Relaxed structures: NaNbO3/LaAlO3 on LaAlO3(001)

Each layer is strained to the substrate's lattice, and an alloy is one ordered cell. In a superlattice, the layers' middles were held while the interfaces relaxed.

Bulk NaNbO3, strained in its (001) plane, started from a⁻a⁻c⁻ tilts (NaNbO3), relaxed in r2SCAN:
{"group": "C2/c", "cell": {"a": 9.55, "b": 5.363, "c": 5.363, "beta": 123.66}, "sites": [["Na", "4e", 0, 0.2404, 0.25], ["Nb", "4c", 0.25, 0.25, 0], ["O", "4e", 0, 0.2162, 0.75], ["O", "8f", 0.2344, 0.4371, 0.2975]]}

Bulk LaAlO3, strained in its (001) plane, started from a⁻a⁻c⁻ tilts (LaAlO3), relaxed in r2SCAN:
{"group": "C2/c", "cell": {"a": 9.278, "b": 5.363, "c": 5.363, "beta": 125.14}, "sites": [["Al", "4d", 0.25, 0.25, 0.5], ["La", "4e", 0, 0.2503, 0.75], ["O", "4e", 0, 0.2758, 0.25], ["O", "8f", 0.2372, 0.0182, 0.2191]]}
